Relaxed structures from a DFT study of one Ta atom on free-standing monolayer 1T-TiS2 with two S vacancies, one in each face and as close as they can be

They can include metastable forms and reference structures, such as a clean host or a free molecule. Learned potentials proposed many of the starting structures, and made any amorphous part.

A slab (S30TaTi16, net moment 3 μB), relaxed in r2SCAN+rVV10:
47
Lattice="13.645 0 0 -6.8225 11.8169 0 0 0 17" pbc="T T F"
S 6.033 5.317 5.816
S 4.258 8.322 5.76
S 2.558 11.337 5.837
S 7.671 2.397 5.913
S 2.585 5.311 5.868
S 0.833 8.357 5.863
S 4.222 2.359 6.04
S -0.807 5.369 5.973
S -0.922 11.249 6.045
S 11.236 2.358 6.118
S 9.437 5.499 6.087
S 0.933 2.262 6.217
S -2.607 8.432 6.176
Ti 5.802 7.145 7.164
Ti 2.592 7.343 7.184
Ti 4.04 10.237 7.196
Ti 9.306 1.488 7.338
Ti 7.725 4.275 7.322
Ti 4.354 4.4 7.328
Ti 0.913 10.334 7.328
Ti 5.95 1.403 7.444
Ti -2.488 4.408 7.411
Ti 0.959 4.564 7.379
Ti -0.63 7.308 7.365
S 6.483 9.629 7.512
Ti -0.768 1.838 7.708
Ti 2.711 1.822 7.737
Ti -3.871 7.209 7.676
Ti -2.167 10.178 7.73
S 4.314 6.441 8.697
S 7.612 6.434 8.7
S 2.665 9.281 8.704
S 11.103 0.342 8.793
S 7.749 0.453 8.804
S 6.039 3.446 8.791
S 9.389 3.404 8.785
S 0.997 6.426 8.806
S 4.25 0.42 8.869
S -0.778 3.637 8.998
S 2.687 3.685 8.97
S -2.325 6.3 8.974
S -0.554 9.247 8.961
S -4.02 9.245 9.092
S 0.952 0.762 9.243
Ti 7.517 8.621 9.422
Ta 6.202 10.987 9.424
S 6.451 9.594 11.24

A slab (S30TaTi16, net moment 3 μB), relaxed in r2SCAN+rVV10:
47
Lattice="13.645 0 0 -6.8225 11.8169 0 0 0 17" pbc="T T F"
S 0.94 2.732 6.322
S 2.163 11.482 6.265
S 11.102 2.566 6.366
S 4.306 2.543 6.524
S -0.875 5.544 6.54
S 7.57 2.536 6.569
S 6.091 5.379 6.623
S 2.686 5.619 6.617
S 0.953 8.371 6.698
S -1.121 11.28 6.718
S 9.383 5.534 6.785
S -2.568 8.442 6.909
S 4.866 8.76 6.956
S 0.906 0.05 7.681
Ti -0.799 1.757 7.667
S 7.833 8.65 7.682
Ti 3.484 10.392 7.717
Ti 9.303 1.55 7.775
Ti 2.59 1.854 7.857
Ti -2.529 4.476 7.947
Ti 0.891 4.551 7.866
Ti 4.306 4.477 8.044
Ti 0.639 10.379 7.998
Ti 5.906 1.484 8.079
Ti 6.081 7.03 8.139
Ti -0.762 7.294 8.107
Ti 7.753 4.347 8.152
Ti 2.487 7.33 8.229
Ti -3.994 7.314 8.421
Ti -2.31 10.182 8.481
Ta 6.189 10.274 8.466
S 11.309 0.317 8.862
S 3.996 0.548 9.321
S 7.706 0.57 9.346
S -0.745 3.329 9.279
S 9.515 3.306 9.384
S 2.527 3.514 9.395
S 5.949 3.396 9.491
S 4.331 6.449 9.54
S 2.497 9.431 9.483
S -2.316 6.172 9.623
S 0.922 6.359 9.551
S -0.637 9.295 9.687
S 7.721 6.207 9.794
Ti 7.777 8.529 10.086
S -3.716 9.107 10.197
S 6.1 9.945 10.735

A slab (S30TaTi16, net moment 5 μB), relaxed in r2SCAN+rVV10:
47
Lattice="13.645 0 0 -6.8225 11.8169 0 0 0 17" pbc="T T F"
S 11.022 2.53 6.278
S 7.742 2.452 6.437
S 9.394 5.33 6.354
S -0.761 5.502 6.376
S 1.003 2.573 6.457
S 5.964 5.258 6.478
S 2.73 5.425 6.503
S -2.524 8.353 6.54
S 0.928 8.435 6.521
S 7.768 8.27 6.615
S 4.395 8.5 6.609
S 2.657 11.26 6.626
S -1.087 11.351 6.847
S 4.144 2.201 6.98
Ti -0.862 2.044 7.678
Ti -2.516 4.545 7.745
S -4.801 11.203 7.714
Ti 5.976 7.104 7.758
Ti 6.271 1.648 7.938
Ti 9.513 1.587 7.862
Ti 0.933 4.684 7.857
Ti -4.05 7.053 7.913
Ti -0.7 7.344 7.904
Ti 2.629 7.356 7.911
Ti 0.774 10.388 7.943
Ti 7.793 4.419 7.956
Ti 4.279 4.343 8.078
Ti -2.558 9.952 8.124
Ti 4.05 10.199 8.171
Ti 2.19 1.764 8.268
Ti 8.05 9.181 8.685
S 11.479 0.57 9.071
Ta -6.604 11.756 9.25
S 7.78 0.559 9.344
S 9.535 3.465 9.299
S -0.784 3.6 9.263
S -2.362 6.26 9.337
S 7.714 6.509 9.335
S 6.081 3.454 9.427
S 4.37 6.423 9.357
S 0.95 6.487 9.382
S -0.73 9.299 9.444
S 2.526 3.703 9.52
S 2.488 9.335 9.482
S 5.98 9.542 9.624
S -3.712 8.883 9.881
S 1.444 1.024 10.722

A slab (S30TaTi16, net moment 5 μB), relaxed in r2SCAN+rVV10:
47
Lattice="13.645 0 0 -6.8225 11.8169 0 0 0 17" pbc="T T F"
S 0.965 2.899 6.563
S 10.944 2.442 6.789
S 4.349 2.627 6.849
S 7.573 8.272 6.758
S 7.523 2.515 6.943
S 9.258 5.434 6.912
S -0.939 5.611 6.908
Ti -4.418 9.783 6.969
S 2.614 5.72 7.109
S -2.504 8.5 7.076
S -5.673 11.789 7.121
S 5.911 5.531 7.156
S -0.833 11.287 7.175
S 0.951 8.451 7.299
S 4.717 8.76 7.47
S 2.757 11.256 7.508
Ti -0.752 1.884 7.791
Ti 2.626 1.82 8.028
Ti 11.009 4.453 8.242
Ti 0.785 4.58 8.234
Ti 9.051 1.591 8.303
Ti 9.389 7.268 8.383
Ta 6.825 9.95 8.381
Ti 5.865 1.517 8.473
Ti 4.219 4.521 8.482
Ti 7.578 4.462 8.482
Ti -0.944 7.386 8.51
Ti -2.281 10.379 8.723
Ti 2.306 7.299 8.835
Ti 0.908 10.364 8.761
Ti 5.817 7.142 8.941
Ti 4.06 10.153 9.184
S 12.461 0.097 9.296
S -4.587 9.53 9.359
S -0.874 3.361 9.532
S 3.916 0.585 9.641
S 2.4 3.383 9.67
S 9.41 3.392 9.742
S -2.607 6.313 9.81
S 7.623 0.651 9.95
S 5.903 3.464 9.887
S 7.788 6.321 9.941
S 0.651 6.279 9.995
S -0.897 9.289 10.117
S 4.079 6.263 10.16
S 5.923 9.048 10.437
S 2.335 9.242 10.38

A slab (S30TaTi16, net moment 3 μB), relaxed in r2SCAN+rVV10:
47
Lattice="13.645 0 0 -6.8225 11.8169 0 0 0 17" pbc="T T F"
S 0.723 1.874 6.267
S 10.542 2.719 6.801
Ti -0.951 3.294 6.914
S -0.893 5.617 7.205
S 7.465 2.529 7.313
S 5.906 5.465 7.45
S 9.143 5.652 7.377
S 4.331 2.393 7.517
S 2.497 5.373 7.462
S 0.88 8.428 7.51
S 4.301 8.31 7.606
S -2.687 8.517 7.615
S 7.572 8.495 7.722
S -0.878 11.253 7.654
S 2.834 11.276 7.681
S -4.484 11.505 8.134
Ta 0.636 1.545 8.536
Ti 9.138 1.642 8.519
Ti 10.822 4.511 8.578
Ti 4.343 4.494 8.771
Ti -0.924 7.475 8.847
Ti 7.591 4.53 8.893
Ti 0.746 4.792 8.862
Ti 0.923 10.34 8.923
Ti 6.188 1.445 9.002
Ti 2.522 7.346 8.958
Ti 5.937 7.274 9.135
Ti 9.357 7.349 9.052
Ti 4.237 9.97 9.145
Ti -2.473 10.273 9.225
Ti 3.341 1.43 9.279
S -1.007 3.172 9.316
Ti 7.628 10.068 9.335
S 5.921 11.773 9.332
S 1.957 3.059 10.045
S 9.396 3.381 10.09
S -2.555 6.29 10.214
S 7.949 0.544 10.282
S 5.876 3.453 10.302
S 4.141 6.204 10.384
S 0.736 6.444 10.378
S -0.742 9.289 10.431
S 7.704 6.28 10.46
S 2.521 9.28 10.478
S -4.273 9.258 10.634
S 4.662 0.343 10.733
S 5.888 9.089 10.68

A slab (S30TaTi16, net moment 1 μB), relaxed in r2SCAN+rVV10:
47
Lattice="13.645 0 0 -6.8225 11.8169 0 0 0 17" pbc="T T F"
S 5.534 11.655 6.457
S 10.448 2.721 6.673
S 1.29 2.407 6.915
Ti -0.963 3.022 6.886
S -0.851 5.334 7.141
S 2.441 11.353 7.083
S 7.354 2.535 7.161
S 2.625 5.408 7.239
S 4.365 8.275 7.212
S 4.427 2.507 7.269
S 5.949 5.32 7.257
S 9.217 5.562 7.295
S 0.853 8.308 7.275
S -0.977 11.221 7.442
S -2.623 8.392 7.528
S 7.645 8.413 7.619
S -4.713 11.379 7.817
Ta -0.048 0.63 8.115
Ti 4.193 10.315 8.206
Ti 9.026 1.637 8.289
Ti 10.854 4.367 8.483
Ti 0.972 4.407 8.571
Ti 2.915 1.688 8.68
Ti 5.938 7.053 8.689
Ti -0.814 7.21 8.676
Ti 2.535 7.378 8.668
Ti 0.944 10.333 8.672
Ti 5.954 1.418 8.834
Ti 4.283 4.441 8.807
Ti 7.566 4.413 8.799
Ti 9.433 7.19 8.986
Ti -2.323 10.149 9.067
S -0.895 2.729 9.24
Ti 7.852 9.95 9.228
S 2.797 9.453 9.931
S 5.85 11.006 9.902
S 7.83 0.489 10.031
S 9.41 3.259 9.958
S 0.907 6.303 10.049
S 2.486 3.399 10.146
S -2.451 6.16 10.11
S 4.229 0.469 10.221
S 5.959 3.411 10.234
S 4.246 6.448 10.166
S -0.653 9.195 10.238
S 7.605 6.339 10.267
S -4.12 9.188 10.543
